Relaxed structures from a DFT study of Si in place of Al paired with C in place of N at the 180° domain wall on (11-20) in wurtzite AlN

They can include metastable forms and reference structures, such as a clean host or a free molecule. Learned potentials proposed many of the starting structures, and made any amorphous part.

The defect with the wall at one place (Al119CN119Si), relaxed in r2SCAN+rVV10:
240
Lattice="9.9454 0 0 0 10.7515 0 -0.0003 2.6871 23.3518" pbc="T T T"
N 2.797 2.968 0.816
Al 4.713 2.981 0.823
N 7.769 2.968 0.815
Al 9.684 2.981 0.823
N 0.31 4.745 0.814
Al 2.226 4.732 0.822
N 5.283 4.745 0.815
Al 7.198 4.732 0.822
N 2.797 8.344 0.815
N 7.769 8.343 0.814
Al 4.713 8.357 0.822
Al 9.684 8.356 0.82
N 0.309 10.12 0.812
Al 2.224 10.108 0.822
N 5.284 10.121 0.814
Al 7.2 10.107 0.821
N 2.807 0.276 2.347
Al 4.699 0.274 2.344
N 7.78 0.276 2.347
Al 9.671 0.274 2.344
N 0.321 2.06 2.347
Al 2.212 2.062 2.345
N 5.294 2.06 2.347
Al 7.185 2.062 2.345
N 2.808 5.652 2.347
Al 4.699 5.65 2.344
N 7.78 5.652 2.347
Al 9.671 5.65 2.344
N 0.321 7.436 2.346
Al 2.212 7.438 2.344
N 5.294 7.436 2.347
Al 7.185 7.438 2.344
N 2.803 2.958 3.897
Al 4.701 2.961 3.899
N 7.776 2.958 3.897
Al 9.673 2.961 3.899
N 0.317 4.753 3.896
Al 2.214 4.751 3.899
N 5.289 4.753 3.897
Al 7.187 4.751 3.899
N 2.803 8.334 3.897
Al 4.701 8.336 3.899
N 7.776 8.334 3.897
Al 9.673 8.337 3.899
N 0.316 10.129 3.897
Al 2.214 10.126 3.899
N 5.289 10.129 3.897
Al 7.187 10.126 3.899
N 0.321 2.06 5.447
N 5.294 2.059 5.447
N 2.807 5.651 5.447
N 7.78 5.651 5.448
N 0.321 7.436 5.447
N 5.294 7.436 5.448
N 2.807 11.027 5.448
N 7.78 11.027 5.448
Al 2.212 2.061 5.453
Al 7.185 2.061 5.454
Al 4.698 5.649 5.454
Al 9.671 5.65 5.453
Al 2.212 7.437 5.454
Al 7.185 7.437 5.454
Al 4.698 11.025 5.454
Al 9.671 11.025 5.454
N 2.797 2.967 6.978
Al 4.712 2.979 6.976
N 7.768 2.967 6.98
Al 9.683 2.979 6.975
N 0.31 4.743 6.978
Al 2.225 4.731 6.975
N 5.282 4.743 6.98
Al 7.198 4.731 6.977
N 2.797 8.343 6.98
N 7.769 8.343 6.98
Al 4.712 8.355 6.977
Al 9.684 8.355 6.976
N 0.31 10.119 6.98
Al 2.225 10.107 6.977
N 5.283 10.119 6.98
Al 7.198 10.107 6.977
Al 2.897 2.042 8.615
Al 7.871 2.042 8.619
N 4.813 2.054 8.61
N 9.785 2.054 8.607
Al 0.411 5.667 8.615
N 2.327 5.655 8.609
Al 5.384 5.666 8.618
N 7.299 5.654 8.612
Al 2.897 7.418 8.617
N 4.813 7.43 8.611
Al 7.871 7.418 8.618
N 9.786 7.432 8.611
Al 0.411 11.043 8.62
N 2.326 11.03 8.611
Al 5.384 11.042 8.618
N 7.299 11.029 8.613
Al 0.422 2.959 10.138
N 2.313 2.961 10.138
Al 5.398 2.958 10.141
N 7.287 2.961 10.144
Al 2.91 4.746 10.137
N 4.801 4.745 10.144
Al 7.883 4.746 10.139
N 9.774 4.747 10.138
Al 0.424 8.34 10.14
N 2.315 8.338 10.143
Al 5.397 8.336 10.139
N 7.288 8.337 10.145
Al 2.909 10.124 10.141
N 4.8 10.121 10.143
Al 7.885 10.124 10.143
N 9.774 10.124 10.146
Al 2.908 2.059 11.688
N 4.802 2.056 11.69
Al 7.876 2.062 11.705
N 9.774 2.065 11.688
N 2.319 5.648 11.688
Al 5.395 5.645 11.695
N 7.29 5.644 11.694
Al 0.42 5.651 11.686
Al 2.908 7.436 11.693
N 4.806 7.438 11.693
Al 7.88 7.435 11.696
N 9.777 7.44 11.69
Al 0.414 11.023 11.708
N 2.315 11.018 11.697
Al 5.395 11.019 11.696
N 7.292 11.017 11.697
Al 0.428 2.968 13.245
N 2.337 2.971 13.224
N 7.26 2.955 13.246
Al 7.877 4.737 13.242
Al 2.911 4.752 13.237
N 4.805 4.756 13.248
N 9.773 4.766 13.227
Al 0.416 8.32 13.25
N 2.316 8.321 13.248
Al 5.395 8.33 13.246
Al 2.907 10.114 13.243
N 4.802 10.118 13.243
Al 5.368 2.953 13.251
N 7.293 8.326 13.252
Al 7.875 10.126 13.255
N 9.774 10.107 13.253
Al 2.838 2.052 14.787
N 4.752 2.065 14.81
Al 7.878 2.063 14.806
Al 0.421 5.616 14.786
N 2.313 5.635 14.802
Al 5.395 5.639 14.799
N 7.301 5.632 14.81
Al 2.907 7.431 14.798
N 4.806 7.431 14.801
Al 7.88 7.429 14.801
N 9.779 7.407 14.811
Al 0.429 11.008 14.811
N 2.338 10.989 14.803
Al 5.368 11.024 14.799
N 7.26 11.016 14.8
C 9.822 2.103 14.882
Si 0.431 2.95 16.343
Al 5.369 2.954 16.346
Al 5.396 8.33 16.349
Al 7.878 10.125 16.338
N 2.238 2.974 16.387
N 7.245 2.961 16.361
N 4.786 4.747 16.354
Al 7.872 4.722 16.352
N 9.813 4.664 16.383
Al 2.898 4.764 16.357
Al 0.424 8.314 16.353
N 2.322 8.321 16.356
N 7.292 8.328 16.352
Al 2.913 10.113 16.351
N 4.806 10.119 16.361
N 9.775 10.09 16.362
N 9.814 2.125 17.85
N 4.786 2.062 17.904
Al 7.873 2.074 17.882
Al 0.431 5.638 17.926
N 2.321 5.646 17.914
Al 5.397 5.641 17.901
N 7.3 5.639 17.898
Al 2.913 7.438 17.907
N 4.811 7.432 17.906
Al 7.88 7.435 17.899
N 9.779 7.418 17.905
Al 0.422 11.02 17.876
N 2.314 11.023 17.9
Al 5.397 11.023 17.899
N 7.303 11.033 17.899
Al 2.899 12.809 17.922
Al 5.398 2.957 19.45
N 7.301 2.954 19.448
Al 0.421 8.34 19.447
Al 7.883 10.13 19.448
N 9.781 10.143 19.442
Al 0.432 2.976 19.462
N 2.322 2.961 19.465
N 4.813 4.749 19.457
Al 7.881 4.75 19.455
Al 2.918 4.752 19.461
N 9.779 4.753 19.468
N 2.32 8.336 19.455
Al 5.399 8.335 19.451
N 7.298 8.335 19.452
Al 2.91 10.127 19.451
N 4.809 10.128 19.453
Al 0.428 5.657 21.017
N 2.318 5.653 21.007
Al 5.4 5.651 21.012
N 7.291 5.652 21.004
Al 2.913 7.44 21.011
N 4.804 7.436 21.004
Al 7.886 7.439 21.009
N 9.777 7.442 21.002
Al 0.429 11.026 21.005
N 2.319 11.027 21.003
Al 5.4 11.024 21.009
N 7.29 11.025 21.002
Al 2.917 12.811 21.016
N 4.807 12.811 21.004
Al 7.884 12.81 21.007
N 9.776 12.812 20.994
Al 0.411 2.98 22.53
N 2.327 2.968 22.537
Al 5.387 2.98 22.532
N 7.303 2.966 22.534
Al 2.9 4.731 22.535
N 4.815 4.743 22.537
Al 7.872 4.731 22.533
N 9.787 4.744 22.537
N 2.328 8.344 22.537
N 7.301 8.343 22.536
Al 0.413 8.358 22.532
Al 5.385 8.356 22.532
Al 2.9 10.107 22.532
N 4.814 10.12 22.536
Al 7.871 10.107 22.531
N 9.787 10.122 22.532

The defect with the wall at one place (Al119CN119Si), relaxed in r2SCAN+rVV10:
240
Lattice="9.9454 0 0 0 10.7515 0 -0.0003 2.6871 23.3518" pbc="T T T"
N 2.801 2.966 0.819
Al 4.716 2.979 0.824
N 7.774 2.966 0.817
Al 9.69 2.98 0.825
N 0.315 4.743 0.813
Al 2.23 4.73 0.825
N 5.287 4.743 0.816
Al 7.203 4.73 0.821
N 2.802 8.343 0.817
N 7.773 8.343 0.815
Al 4.717 8.354 0.824
Al 9.689 8.355 0.821
N 0.314 10.12 0.817
Al 2.23 10.107 0.824
N 5.287 10.118 0.817
Al 7.203 10.107 0.823
Al 4.703 0.273 2.345
N 7.785 0.275 2.349
Al 9.676 0.277 2.345
Al 2.216 2.061 2.348
N 5.3 2.058 2.349
Al 7.192 2.061 2.347
Al 4.702 5.646 2.346
N 7.787 5.649 2.344
Al 9.679 5.647 2.344
N 0.327 7.435 2.344
Al 2.217 7.434 2.345
N 5.299 7.433 2.349
Al 7.19 7.434 2.343
N 2.813 0.274 2.35
N 0.326 2.061 2.352
N 2.813 5.649 2.35
N 2.808 2.954 3.903
Al 4.705 2.956 3.902
N 7.785 2.955 3.903
Al 9.686 2.959 3.914
N 5.298 4.745 3.895
Al 7.193 4.747 3.894
N 0.326 4.753 3.894
Al 2.224 4.75 3.911
N 2.81 8.332 3.9
Al 4.705 8.334 3.901
N 7.781 8.336 3.894
Al 9.68 8.34 3.892
N 0.323 10.129 3.895
Al 2.22 10.123 3.902
N 5.294 10.126 3.899
Al 7.192 10.125 3.899
N 5.298 2.055 5.449
Al 7.193 2.052 5.449
N 7.763 5.66 5.43
Al 2.224 7.425 5.448
Al 7.189 7.441 5.443
N 0.327 7.455 5.433
N 0.326 2.043 5.459
Al 2.225 2.063 5.461
N 2.841 5.644 5.453
Al 4.732 5.641 5.457
Al 9.672 5.656 5.451
N 5.295 7.444 5.454
N 2.807 11.014 5.458
Al 4.705 11.018 5.452
N 7.784 11.01 5.454
Al 9.684 11.008 5.455
N 7.762 2.926 7.009
Al 9.671 2.945 7.017
N 2.84 2.953 7.006
Al 4.732 2.961 7.005
Al 7.262 4.741 6.993
Al 2.222 4.752 7.013
N 5.348 4.753 7.016
N 2.8 8.321 7.016
Al 4.705 8.328 7.006
N 7.787 8.324 7.008
Al 9.679 8.305 6.992
N 0.321 10.096 7.017
Al 2.22 10.117 7.007
N 5.294 10.12 7.007
Al 7.193 10.12 7.004
C 0.278 4.792 7.088
Al 2.221 2.062 8.544
Si 9.669 5.639 8.549
N 0.325 2.027 8.568
N 5.293 2.056 8.567
Al 7.186 2.05 8.557
N 2.855 5.649 8.567
Al 4.731 5.642 8.553
N 7.862 5.664 8.593
N 0.287 7.353 8.589
Al 2.228 7.411 8.558
N 5.314 7.435 8.56
Al 7.201 7.454 8.563
N 2.808 11.017 8.558
Al 4.704 11.019 8.556
N 7.778 11.01 8.562
Al 9.676 11.003 8.559
N 2.797 2.97 10.105
Al 4.703 2.961 10.105
N 7.785 2.961 10.106
Al 9.678 2.958 10.082
Al 7.201 4.746 10.128
N 0.286 4.814 10.055
Al 2.227 4.763 10.088
N 5.313 4.751 10.11
N 2.8 8.328 10.104
Al 4.703 8.33 10.107
N 7.779 8.336 10.12
Al 9.669 8.327 10.133
N 0.321 10.107 10.111
Al 2.219 10.124 10.105
N 5.289 10.121 10.112
Al 7.186 10.127 10.113
N 0.318 2.08 11.648
Al 2.217 2.067 11.654
N 5.291 2.066 11.659
Al 7.19 2.064 11.657
N 2.799 5.642 11.654
Al 4.702 5.646 11.656
N 7.778 5.65 11.671
Al 9.667 5.665 11.668
N 0.321 7.442 11.674
Al 2.219 7.439 11.661
N 5.286 7.438 11.663
Al 7.182 7.441 11.667
N 2.802 11.024 11.658
Al 4.701 11.024 11.658
N 7.78 11.025 11.661
Al 9.678 11.029 11.653
N 2.809 2.962 13.208
Al 4.7 2.961 13.215
N 7.781 2.965 13.209
Al 9.671 2.963 13.211
N 0.323 4.749 13.199
Al 2.215 4.747 13.213
N 5.293 4.748 13.21
Al 7.183 4.749 13.222
N 2.809 8.341 13.21
Al 4.699 8.34 13.218
N 7.781 8.342 13.213
Al 9.672 8.345 13.223
N 0.323 10.131 13.208
Al 2.214 10.128 13.215
N 5.295 10.125 13.21
Al 7.186 10.129 13.216
Al 2.228 2.044 14.736
Al 7.2 2.044 14.738
N 0.313 2.059 14.738
N 5.285 2.057 14.742
N 2.796 5.655 14.74
Al 4.712 5.669 14.738
N 7.773 5.656 14.743
Al 9.688 5.668 14.736
N 0.312 7.433 14.743
Al 2.228 7.42 14.738
N 5.285 7.432 14.743
Al 7.2 7.42 14.741
N 2.799 11.031 14.742
Al 4.714 11.044 14.738
N 7.772 11.033 14.743
Al 9.687 11.047 14.738
Al 0.415 2.98 16.378
N 2.33 2.967 16.372
Al 5.387 2.981 16.379
N 7.303 2.969 16.373
Al 2.901 4.731 16.379
N 4.816 4.745 16.372
Al 7.876 4.732 16.38
N 9.791 4.745 16.37
N 2.331 8.343 16.373
N 7.303 8.344 16.374
Al 0.416 8.357 16.381
Al 5.387 8.357 16.38
Al 2.902 10.108 16.379
N 4.817 10.12 16.373
Al 7.874 10.108 16.379
N 9.79 10.121 16.372
Al 2.915 2.062 17.902
N 4.806 2.06 17.905
Al 7.888 2.062 17.901
N 9.779 2.061 17.904
Al 0.429 5.65 17.901
Al 5.401 5.65 17.902
N 2.32 5.651 17.904
N 7.293 5.651 17.905
Al 2.915 7.437 17.902
N 4.806 7.436 17.905
Al 7.888 7.438 17.902
N 9.779 7.436 17.905
Al 0.429 11.026 17.901
N 2.32 11.027 17.905
Al 5.402 11.026 17.902
N 7.293 11.027 17.905
Al 0.427 2.961 19.456
N 2.324 2.958 19.455
Al 5.399 2.96 19.457
N 7.297 2.958 19.455
Al 2.913 4.75 19.457
N 4.811 4.753 19.455
Al 7.886 4.75 19.457
N 9.784 4.753 19.454
Al 0.427 8.336 19.457
N 2.324 8.334 19.455
Al 5.399 8.336 19.457
N 7.297 8.334 19.455
Al 2.913 10.126 19.457
N 4.811 10.128 19.455
Al 7.886 10.126 19.456
N 9.784 10.129 19.454
Al 0.429 5.649 21.012
Al 5.402 5.649 21.012
N 2.32 5.65 21.006
N 7.293 5.651 21.006
Al 2.915 7.437 21.012
N 4.806 7.435 21.005
Al 7.888 7.437 21.011
N 9.779 7.435 21.004
Al 0.429 11.025 21.011
N 2.32 11.027 21.005
Al 5.402 11.025 21.012
N 7.293 11.027 21.005
Al 2.915 12.813 21.012
N 4.806 12.811 21.005
Al 7.888 12.813 21.011
N 9.779 12.811 21.005
Al 0.416 2.979 22.534
N 2.331 2.966 22.538
Al 5.388 2.979 22.534
N 7.303 2.967 22.537
Al 2.902 4.731 22.535
N 4.817 4.742 22.537
Al 7.875 4.731 22.534
N 9.79 4.743 22.538
N 2.332 8.342 22.538
N 7.303 8.342 22.536
Al 0.417 8.354 22.533
Al 5.388 8.354 22.534
Al 2.902 10.106 22.534
N 4.818 10.118 22.537
Al 7.875 10.106 22.533
N 9.79 10.118 22.535

The defect with the wall at one place (Al119CN119Si), relaxed in r2SCAN+rVV10:
240
Lattice="9.9454 0 0 0 10.7515 0 -0.0003 2.6871 23.3518" pbc="T T T"
N 2.794 2.967 0.814
Al 4.71 2.979 0.821
N 7.767 2.966 0.815
Al 9.682 2.98 0.821
N 0.307 4.744 0.814
Al 2.223 4.731 0.821
N 5.281 4.743 0.815
Al 7.196 4.731 0.822
N 2.794 8.342 0.815
N 7.767 8.342 0.815
Al 4.71 8.355 0.822
Al 9.682 8.355 0.822
N 0.307 10.119 0.813
Al 2.223 10.106 0.82
N 5.281 10.119 0.814
Al 7.196 10.106 0.822
N 2.805 0.274 2.344
Al 4.696 0.272 2.344
N 7.777 0.274 2.348
Al 9.668 0.273 2.343
N 0.318 2.059 2.345
Al 2.209 2.06 2.343
N 5.291 2.059 2.346
Al 7.182 2.06 2.344
Al 4.696 5.648 2.344
Al 9.668 5.649 2.344
N 2.805 5.65 2.346
N 7.777 5.65 2.348
N 0.318 7.435 2.347
Al 2.209 7.436 2.344
N 5.291 7.434 2.347
Al 7.182 7.436 2.345
N 2.8 2.957 3.896
Al 4.697 2.959 3.898
N 7.773 2.957 3.897
Al 9.67 2.959 3.897
Al 2.211 4.749 3.898
Al 7.184 4.749 3.9
N 0.313 4.752 3.897
N 5.287 4.751 3.897
N 2.8 8.332 3.897
Al 4.698 8.335 3.899
N 7.773 8.332 3.899
Al 9.67 8.336 3.901
N 0.312 10.128 3.894
Al 2.21 10.125 3.895
N 5.287 10.126 3.896
Al 7.185 10.124 3.901
N 0.317 2.058 5.444
N 5.291 2.057 5.446
N 2.805 5.649 5.447
N 7.777 5.65 5.449
N 5.292 7.433 5.447
N 2.805 11.025 5.439
Al 2.209 2.058 5.451
Al 7.181 2.057 5.453
Al 4.696 5.648 5.453
Al 9.668 5.651 5.453
N 0.316 7.436 5.45
Al 2.206 7.435 5.453
Al 7.184 7.438 5.458
Al 4.694 11.022 5.451
N 7.775 11.023 5.453
Al 9.668 11.021 5.455
N 2.798 2.967 6.975
Al 4.714 2.98 6.973
N 7.761 2.964 6.98
Al 9.677 2.982 6.966
N 0.307 4.742 6.976
Al 2.221 4.727 6.972
N 5.282 4.744 6.98
Al 7.197 4.729 6.976
N 2.791 8.334 6.981
Al 4.705 8.349 6.975
N 7.767 8.342 6.987
Al 9.685 8.354 6.989
N 0.317 10.117 6.973
Al 2.228 10.103 6.967
N 5.268 10.113 6.979
Al 7.185 10.106 6.986
Al 2.904 2.045 8.609
Al 7.87 2.027 8.613
N 4.814 2.063 8.614
N 9.787 2.068 8.593
N 2.323 5.639 8.614
N 7.301 5.645 8.617
Al 0.406 5.65 8.621
Al 5.387 5.662 8.618
Al 2.897 7.403 8.614
N 4.81 7.422 8.609
Al 7.866 7.418 8.625
N 9.781 7.41 8.619
N 2.357 11.037 8.587
Al 5.352 11.037 8.621
N 7.261 11.03 8.618
Al 0.426 11.05 8.616
Al 0.427 2.931 10.128
N 2.312 2.95 10.149
Al 5.402 2.954 10.14
Al 2.913 4.74 10.139
N 4.805 4.739 10.148
Al 7.885 4.738 10.142
N 2.335 8.303 10.149
Al 5.374 8.338 10.14
N 7.259 8.332 10.146
Al 2.846 10.11 10.129
Al 7.883 10.125 10.147
N 7.3 2.948 10.156
N 9.777 4.715 10.158
Al 0.433 8.322 10.151
N 4.751 10.123 10.158
C 9.82 10.163 10.229
Al 7.874 2.034 11.698
N 9.815 1.977 11.727
Al 2.901 2.075 11.704
N 4.789 2.059 11.698
Al 0.426 5.626 11.7
N 2.324 5.631 11.7
Al 5.399 5.643 11.696
N 7.294 5.64 11.696
Al 2.915 7.424 11.697
N 4.808 7.431 11.705
Al 7.881 7.437 11.684
N 9.777 7.402 11.706
Si 0.432 11.014 11.688
N 2.239 11.037 11.73
Al 5.373 11.018 11.693
N 7.248 11.024 11.706
Al 5.399 2.953 13.244
N 7.302 2.951 13.243
Al 7.882 4.747 13.243
N 9.781 4.729 13.25
Al 0.423 8.333 13.219
N 2.316 8.335 13.244
Al 5.398 8.335 13.243
N 7.304 8.345 13.244
N 4.788 10.125 13.249
Al 7.874 10.138 13.225
N 9.816 10.189 13.194
Al 0.433 2.95 13.27
N 2.323 2.958 13.259
Al 2.915 4.749 13.251
N 4.812 4.744 13.251
Al 2.9 10.121 13.265
Al 2.919 2.064 14.807
N 4.815 2.061 14.801
Al 7.882 2.062 14.801
N 9.78 2.065 14.812
N 2.321 5.649 14.799
Al 5.4 5.647 14.798
N 7.299 5.648 14.796
Al 0.423 5.651 14.793
Al 2.911 7.439 14.797
N 4.81 7.439 14.797
Al 7.884 7.442 14.794
N 9.782 7.454 14.786
Al 0.433 11.039 14.809
N 2.323 11.025 14.809
Al 5.399 11.02 14.796
N 7.302 11.018 14.792
N 4.809 4.752 16.35
Al 7.884 4.753 16.35
N 9.782 4.758 16.348
Al 0.427 8.335 16.346
N 2.324 8.335 16.349
N 7.296 8.334 16.348
N 4.812 10.127 16.35
Al 7.882 10.125 16.348
N 9.781 10.127 16.34
Al 0.426 2.966 16.358
N 2.324 2.961 16.353
Al 5.398 2.96 16.353
N 7.296 2.96 16.35
Al 2.911 4.754 16.352
Al 5.398 8.333 16.35
Al 2.915 10.126 16.357
Al 2.911 2.064 17.906
N 4.809 2.063 17.902
Al 7.883 2.064 17.904
N 9.781 2.064 17.903
Al 0.424 5.65 17.903
N 2.322 5.648 17.902
Al 5.396 5.647 17.904
N 7.295 5.647 17.901
Al 2.91 7.439 17.904
N 4.808 7.439 17.901
Al 7.883 7.439 17.902
N 9.781 7.441 17.898
Al 0.423 11.023 17.901
N 2.321 11.023 17.903
Al 5.398 11.023 17.903
N 7.296 11.023 17.899
Al 0.423 2.96 19.455
N 2.321 2.959 19.455
Al 5.396 2.96 19.454
N 7.294 2.958 19.454
Al 2.91 4.751 19.454
N 4.807 4.752 19.454
Al 7.882 4.751 19.453
N 9.78 4.753 19.453
Al 0.423 8.336 19.452
N 2.321 8.335 19.454
Al 5.396 8.335 19.453
N 7.294 8.334 19.453
Al 2.91 10.126 19.455
N 4.808 10.127 19.453
Al 7.882 10.126 19.453
N 9.78 10.128 19.451
Al 0.425 5.65 21.01
Al 5.398 5.649 21.01
N 2.316 5.651 21.003
N 7.288 5.65 21.003
Al 2.911 7.436 21.01
N 4.802 7.435 21.003
Al 7.884 7.436 21.01
N 9.775 7.436 21.002
Al 0.425 11.025 21.009
N 2.316 11.026 21.004
Al 5.398 11.025 21.01
N 7.289 11.026 21.003
Al 2.912 12.812 21.011
N 4.802 12.811 21.004
Al 7.884 12.812 21.01
N 9.774 12.811 21.003
Al 0.41 2.979 22.532
N 2.325 2.966 22.535
Al 5.383 2.979 22.532
N 7.298 2.966 22.536
Al 2.897 4.73 22.532
N 4.812 4.743 22.535
Al 7.869 4.73 22.532
N 9.784 4.743 22.534
N 2.325 8.342 22.535
N 7.298 8.342 22.535
Al 0.41 8.355 22.531
Al 5.383 8.354 22.532
Al 2.897 10.106 22.532
N 4.812 10.118 22.535
Al 7.869 10.106 22.532
N 9.784 10.119 22.535

The defect with the wall at one place (Al119CN119Si), relaxed in r2SCAN+rVV10:
240
Lattice="9.9454 0 0 0 10.7515 0 -0.0003 2.6871 23.3518" pbc="T T T"
N 2.793 2.967 0.814
Al 4.709 2.979 0.822
N 7.765 2.966 0.814
Al 9.681 2.98 0.82
N 0.306 4.744 0.813
Al 2.222 4.73 0.821
N 5.28 4.743 0.815
Al 7.195 4.73 0.822
N 2.793 8.342 0.815
N 7.766 8.341 0.815
Al 4.708 8.355 0.822
Al 9.681 8.355 0.821
N 0.306 10.119 0.812
Al 2.222 10.106 0.821
N 5.279 10.118 0.815
Al 7.194 10.105 0.821
N 2.803 0.274 2.345
Al 4.694 0.272 2.344
N 7.775 0.274 2.346
Al 9.666 0.273 2.341
N 0.317 2.059 2.343
Al 2.208 2.06 2.341
N 5.289 2.058 2.347
Al 7.18 2.06 2.342
N 2.803 5.65 2.346
Al 4.694 5.648 2.344
N 7.776 5.649 2.347
Al 9.666 5.649 2.342
N 0.316 7.435 2.346
Al 2.207 7.436 2.343
N 5.29 7.434 2.347
Al 7.18 7.436 2.344
N 2.799 2.957 3.894
Al 4.696 2.957 3.901
N 7.771 2.957 3.896
Al 9.669 2.959 3.896
Al 2.21 4.75 3.899
N 5.285 4.75 3.897
Al 7.183 4.75 3.901
N 0.312 4.751 3.895
N 2.798 8.332 3.896
Al 4.696 8.333 3.902
N 7.771 8.333 3.897
Al 9.669 8.335 3.901
N 0.312 10.126 3.89
Al 2.209 10.125 3.898
N 5.284 10.125 3.897
Al 7.182 10.125 3.9
N 0.311 2.062 5.443
Al 2.209 2.059 5.444
Al 7.181 2.059 5.447
N 2.799 5.645 5.449
Al 4.697 5.645 5.449
Al 9.668 5.65 5.447
Al 2.207 7.437 5.448
N 2.798 11.019 5.447
N 7.767 11.019 5.448
Al 9.665 11.02 5.444
N 5.284 2.06 5.45
N 7.77 5.645 5.451
N 0.31 7.44 5.45
N 5.285 7.437 5.451
Al 7.184 7.438 5.452
Al 4.696 11.018 5.453
N 2.806 2.961 6.994
Al 4.696 2.956 7.007
N 7.77 2.962 6.998
Al 9.66 2.967 6.992
N 0.315 4.748 6.994
Al 2.205 4.743 7
N 5.29 4.744 7
Al 7.18 4.748 7.007
N 2.8 8.333 6.999
Al 4.69 8.334 7.007
N 7.774 8.332 7.006
Al 9.667 8.335 7.016
N 0.312 10.122 6.985
Al 2.199 10.12 6.999
N 5.283 10.119 7.007
Al 7.177 10.121 7.009
Al 2.215 2.043 8.514
Al 7.195 2.031 8.523
N 0.304 2.079 8.511
N 5.277 2.05 8.539
N 2.794 5.635 8.532
N 7.765 5.649 8.541
Al 4.708 5.659 8.528
Al 9.682 5.653 8.531
N 0.315 7.409 8.534
Al 2.228 7.401 8.524
N 5.269 7.425 8.534
Al 7.186 7.419 8.537
N 2.784 11.035 8.52
Al 4.691 11.035 8.541
N 7.758 11.026 8.525
Al 9.694 11.054 8.527
Al 0.408 2.949 10.16
N 7.309 2.95 10.172
N 2.318 2.952 10.17
Al 5.385 2.968 10.171
Al 2.897 4.718 10.168
N 4.814 4.732 10.168
Al 7.867 4.721 10.172
N 9.781 4.712 10.176
Al 0.43 8.331 10.18
N 2.358 8.298 10.163
N 7.268 8.347 10.169
Al 5.352 8.361 10.169
Al 2.794 10.102 10.153
N 4.741 10.118 10.185
Al 7.903 10.105 10.175
C 9.874 10.168 10.233
Al 7.879 2.032 11.692
N 9.812 1.975 11.731
Al 2.908 2.074 11.702
N 4.789 2.053 11.702
Al 0.429 5.628 11.693
N 2.32 5.635 11.702
Al 5.402 5.644 11.691
N 7.29 5.645 11.698
Al 2.923 7.42 11.693
N 4.809 7.426 11.709
Al 7.883 7.436 11.678
N 9.774 7.4 11.706
Si 0.444 11.02 11.694
N 2.242 11.046 11.745
Al 5.378 11.016 11.684
N 7.254 11.024 11.698
N 7.305 2.95 13.241
Al 5.402 2.953 13.247
Al 7.884 4.747 13.245
N 9.782 4.732 13.249
Al 0.427 8.334 13.221
N 2.32 8.335 13.243
Al 5.403 8.335 13.245
N 7.309 8.344 13.244
N 4.797 10.126 13.249
Al 7.877 10.137 13.226
N 9.818 10.19 13.195
Al 0.436 2.953 13.274
N 2.325 2.959 13.26
Al 2.917 4.749 13.253
N 4.814 4.745 13.25
Al 2.909 10.12 13.27
Al 2.921 2.064 14.808
N 4.817 2.06 14.802
Al 7.885 2.063 14.801
N 9.783 2.065 14.812
N 2.323 5.65 14.799
Al 5.401 5.646 14.797
N 7.301 5.648 14.796
Al 0.424 5.652 14.792
Al 2.913 7.44 14.797
N 4.813 7.439 14.797
Al 7.886 7.442 14.793
N 9.785 7.455 14.785
Al 0.436 11.039 14.81
N 2.326 11.025 14.811
Al 5.402 11.02 14.797
N 7.305 11.019 14.791
N 7.298 2.96 16.35
N 4.811 4.752 16.35
Al 7.886 4.753 16.35
N 9.784 4.758 16.348
Al 0.429 8.336 16.347
N 2.326 8.335 16.35
N 7.298 8.334 16.348
Al 7.884 10.125 16.348
N 9.783 10.127 16.34
Al 0.428 2.966 16.359
N 2.325 2.961 16.354
Al 5.4 2.96 16.353
Al 2.913 4.754 16.352
Al 5.4 8.333 16.351
Al 2.917 10.125 16.359
N 4.814 10.126 16.35
Al 2.912 2.064 17.907
N 4.81 2.063 17.902
Al 7.884 2.064 17.904
N 9.782 2.064 17.903
Al 0.425 5.65 17.903
N 2.323 5.648 17.902
Al 5.398 5.647 17.904
N 7.296 5.647 17.901
Al 2.912 7.439 17.904
N 4.81 7.439 17.902
Al 7.884 7.439 17.902
N 9.782 7.442 17.898
Al 0.424 11.023 17.902
N 2.322 11.023 17.904
Al 5.399 11.023 17.904
N 7.298 11.023 17.899
Al 0.424 2.96 19.455
N 2.322 2.959 19.456
Al 5.397 2.96 19.454
N 7.295 2.958 19.454
Al 2.91 4.751 19.454
N 4.808 4.752 19.454
Al 7.883 4.751 19.453
N 9.781 4.753 19.452
Al 0.424 8.336 19.452
N 2.322 8.334 19.454
Al 5.397 8.335 19.453
N 7.295 8.334 19.453
Al 2.911 10.126 19.455
N 4.809 10.127 19.454
Al 7.883 10.126 19.452
N 9.781 10.128 19.451
Al 0.425 5.65 21.009
Al 5.398 5.649 21.01
N 2.316 5.651 21.003
N 7.288 5.65 21.003
Al 2.912 7.436 21.01
N 4.802 7.435 21.003
Al 7.884 7.436 21.009
N 9.775 7.435 21.001
Al 0.425 11.025 21.009
N 2.316 11.026 21.004
Al 5.398 11.025 21.011
N 7.289 11.026 21.002
Al 2.912 12.812 21.011
N 4.802 12.81 21.004
Al 7.884 12.812 21.01
N 9.775 12.811 21.003
Al 0.41 2.979 22.531
N 2.325 2.966 22.535
Al 5.382 2.979 22.532
N 7.298 2.966 22.535
Al 2.896 4.73 22.532
N 4.812 4.743 22.535
Al 7.868 4.73 22.531
N 9.783 4.743 22.534
N 2.325 8.342 22.535
N 7.298 8.341 22.535
Al 0.41 8.355 22.531
Al 5.383 8.354 22.532
Al 2.896 10.106 22.532
N 4.812 10.118 22.536
Al 7.869 10.105 22.532
N 9.784 10.119 22.534
